Relaxed surfaces of VAs2 (I4/mcm)

Miller indices refer to the conventional cell with roughly a = 5.8 Å, c = 5.4 Å. A slab's termination, or an adsorbate's site, needn't be the most stable one. Unless it was free, the lattice is the bulk crystal's, which may come from another functional.

A (112) slab (32 As and 16 V atoms), relaxed in r2SCAN:
48
Lattice="8.1988 0 0 0 10.0475 0 0 0 23.0713" pbc="T T F"
As 2.05 3.251 7.466
As 2.05 8.275 7.466
As 4.927 1.758 7.922
As 7.371 1.758 7.922
As 4.927 6.782 7.922
As 7.371 6.782 7.922
V 4.109 4.349 8.236
V 8.189 4.349 8.236
V 4.109 9.373 8.236
V 8.189 9.373 8.236
As 2.05 0.943 8.545
As 2.05 5.966 8.545
As 6.149 4.475 9.682
As 6.149 9.499 9.682
V 0.017 0.94 10.36
V 4.082 0.94 10.36
As 0.841 3.426 10.438
As 3.259 3.426 10.438
V 0.017 5.964 10.36
V 4.082 5.964 10.36
As 0.841 8.45 10.438
As 3.259 8.45 10.438
As 6.149 2.423 11.044
As 6.149 7.447 11.044
As 2.05 0.959 12.028
As 2.05 5.983 12.028
As 4.94 4.98 12.633
As 7.358 4.98 12.633
As 4.94 10.003 12.633
As 7.358 10.003 12.633
V 4.117 2.442 12.711
V 8.181 2.442 12.711
V 4.117 7.465 12.711
V 8.181 7.465 12.711
As 2.05 3.93 13.389
As 2.05 8.954 13.389
As 6.149 2.439 14.526
As 6.149 7.463 14.526
V 0.01 4.057 14.835
V 4.09 4.057 14.835
V 0.01 9.08 14.835
V 4.09 9.08 14.835
As 0.827 1.624 15.149
As 3.272 1.624 15.149
As 0.827 6.648 15.149
As 3.272 6.648 15.149
As 6.149 0.131 15.606
As 6.149 5.155 15.606

A (112) slab with CO2H added as an adsorbate (32 As, 1 C, 1 H, 2 O and 16 V atoms, net moment 0.3 μB), relaxed in r2SCAN with the first 24 atoms held:
52
Lattice="8.1988 0 0 0 10.0475 0 0 0 23.0713" pbc="T T F"
As 2.05 3.251 6.216
As 2.05 8.275 6.216
As 4.927 1.758 6.672
As 7.371 1.758 6.672
As 4.927 6.782 6.672
As 7.371 6.782 6.672
V 4.109 4.349 6.986
V 8.189 4.349 6.986
V 4.109 9.373 6.986
V 8.189 9.373 6.986
As 2.05 0.943 7.295
As 2.05 5.966 7.295
As 6.149 4.475 8.432
As 6.149 9.499 8.432
V 0.017 0.94 9.11
V 4.082 0.94 9.11
V 0.017 5.964 9.11
V 4.082 5.964 9.11
As 0.841 3.426 9.188
As 3.259 3.426 9.188
As 0.841 8.45 9.188
As 3.259 8.45 9.188
As 6.149 2.423 9.794
As 6.149 7.447 9.794
As 2.048 0.949 10.78
As 2.05 5.979 10.775
V 4.117 2.425 11.444
V 8.174 2.429 11.434
As 4.936 4.975 11.375
As 7.349 4.972 11.36
V 4.126 7.461 11.45
As 4.936 9.98 11.444
V 8.169 7.469 11.46
As 7.363 9.985 11.473
As 2.045 3.906 12.108
As 2.05 8.922 12.105
As 6.143 2.4 13.253
As 6.149 7.473 13.344
V 8.196 4.013 13.54
V 4.089 4.008 13.561
V 4.003 9.029 13.716
As 0.811 1.632 13.847
As 0.812 6.496 13.792
As 3.262 6.55 13.825
V 0.112 9.036 13.751
As 3.265 1.599 13.865
As 6.146 5.099 14.347
As 6.144 0.059 14.386
O 1.383 9.084 15.325
C 2.644 9.056 15.348
O 3.185 9.073 16.572
H 2.46 9.094 17.222

A (112) slab with CO2H added as an adsorbate (32 As, 1 C, 1 H, 2 O and 16 V atoms, net moment 0.4 μB), relaxed in r2SCAN with the first 24 atoms held:
52
Lattice="8.1988 0 0 0 10.0475 0 0 0 23.0713" pbc="T T F"
As 2.05 3.251 6.216
As 2.05 8.275 6.216
As 4.927 1.758 6.672
As 7.371 1.758 6.672
As 4.927 6.782 6.672
As 7.371 6.782 6.672
V 4.109 4.349 6.986
V 8.189 4.349 6.986
V 4.109 9.373 6.986
V 8.189 9.373 6.986
As 2.05 0.943 7.295
As 2.05 5.966 7.295
As 6.149 4.475 8.432
As 6.149 9.499 8.432
V 0.017 0.94 9.11
V 4.082 0.94 9.11
V 0.017 5.964 9.11
V 4.082 5.964 9.11
As 0.841 3.426 9.188
As 3.259 3.426 9.188
As 0.841 8.45 9.188
As 3.259 8.45 9.188
As 6.149 2.423 9.794
As 6.149 7.447 9.794
As 2.049 0.947 10.798
As 2.049 5.979 10.761
V 4.119 2.426 11.433
V 8.179 2.426 11.433
As 4.944 4.971 11.352
As 7.355 4.971 11.352
V 4.125 7.466 11.46
V 8.173 7.466 11.46
As 4.933 9.976 11.476
As 7.365 9.976 11.477
As 2.049 3.912 12.103
As 2.05 8.936 12.162
As 6.15 2.42 13.218
As 6.149 7.472 13.353
V 4.103 4.015 13.535
V 8.196 4.015 13.535
As 0.822 1.63 13.849
As 3.278 1.631 13.849
As 0.825 6.496 13.777
As 3.275 6.495 13.776
V 0.093 9.03 13.769
V 4.008 9.031 13.769
As 6.15 0.124 14.332
As 6.149 5.111 14.35
O 0.929 9.049 15.582
O 3.176 9.048 15.584
C 2.052 9.054 16.143
H 2.052 9.065 17.24
